Relaxed surfaces of CaAg5In (I-4m2)

Miller indices refer to the conventional cell with roughly a = 7.3 Å, c = 5.5 Å. A slab's termination, or an adsorbate's site, needn't be the most stable one. Unless it was free, the lattice is the bulk crystal's, which may come from another functional.

A (110) slab with H added as an adsorbate (Ag10Ca2HIn2), relaxed in RPBE with the first 7 atoms held:
15
Lattice="5.6253 0 0 2.8126 5.2137 0 0 0 23.4284" pbc="T T F"
Ag 0 0 6.349
In 4.219 2.607 6.825
Ag 1.406 2.607 6.969
Ag 2.813 0 7.275
Ca 0 0 9.455
Ag 2.813 2.019 9.455
Ag 5.625 3.195 9.455
Ag 5.662 5.209 11.477
Ag 4.238 2.59 11.928
In 1.416 2.597 12.171
Ag 2.863 5.19 12.696
Ca 2.891 0.058 14.536
Ag 5.662 1.98 14.767
Ag 2.784 3.218 14.77
H 3.992 2.031 15.628

A (110) slab with H added as an adsorbate (Ag10Ca2HIn2), relaxed in RPBE with the first 7 atoms held:
15
Lattice="5.6253 0 0 2.8126 5.2137 0 0 0 23.4284" pbc="T T F"
Ag 0 0 6.349
In 4.219 2.607 6.825
Ag 1.406 2.607 6.969
Ag 2.813 0 7.275
Ca 0 0 9.455
Ag 2.813 2.019 9.455
Ag 5.625 3.195 9.455
Ag 5.606 5.203 11.488
In 1.399 2.584 11.952
Ag 4.229 2.567 12.23
Ag 8.403 5.155 12.737
Ca 2.763 0.005 14.57
Ag 5.635 1.95 14.819
Ag 2.913 3.148 14.809
H 1.712 1.94 15.649

A (110) slab with H added as an adsorbate (Ag10Ca2HIn2), relaxed in RPBE with the first 7 atoms held:
15
Lattice="5.6253 0 0 2.8126 5.2137 0 0 0 23.4284" pbc="T T F"
Ag 0 0 6.349
In 4.219 2.607 6.825
Ag 1.406 2.607 6.969
Ag 2.813 0 7.275
Ca 0 0 9.455
Ag 2.813 2.019 9.455
Ag 5.625 3.195 9.455
Ag 5.625 5.209 11.489
In 1.417 2.613 12.125
Ag 4.233 2.588 12.057
Ag 2.817 5.204 12.56
Ca 5.597 5.197 14.576
Ag 2.91 3.257 14.743
Ag 5.646 1.912 14.755
H 3.112 5.195 15.161

A (110) slab with OH added as an adsorbate (Ag10Ca2HIn2O), relaxed in RPBE with the first 7 atoms held:
16
Lattice="5.6253 0 0 2.8126 5.2137 0 0 0 23.4284" pbc="T T F"
Ag 0 0 6.349
In 4.219 2.607 6.825
Ag 1.406 2.607 6.969
Ag 2.813 0 7.275
Ca 0 0 9.455
Ag 2.813 2.019 9.455
Ag 5.625 3.195 9.455
Ag 2.855 0.003 11.468
Ag 4.235 2.604 12.034
In 1.416 2.595 12.081
Ag 2.873 5.197 12.642
Ca 2.921 0.06 14.599
Ag 5.708 2.018 14.658
Ag 2.764 3.295 14.703
O 3.748 1.366 16.09
H 3.871 1.655 17.005

A (110) slab with OH added as an adsorbate (Ag10Ca2HIn2O), relaxed in RPBE with the first 7 atoms held:
16
Lattice="5.6253 0 0 2.8126 5.2137 0 0 0 23.4284" pbc="T T F"
Ag 0 0 6.349
In 4.219 2.607 6.825
Ag 1.406 2.607 6.969
Ag 2.813 0 7.275
Ca 0 0 9.455
Ag 2.813 2.019 9.455
Ag 5.625 3.195 9.455
Ag 5.608 5.208 11.472
In 1.413 2.595 12.015
Ag 4.239 2.562 12.134
Ag 2.8 5.165 12.664
Ca 5.605 5.197 14.61
Ag 5.621 1.972 14.701
Ag 2.933 3.229 14.715
O 2.02 1.27 16.128
H 1.904 1.56 17.043
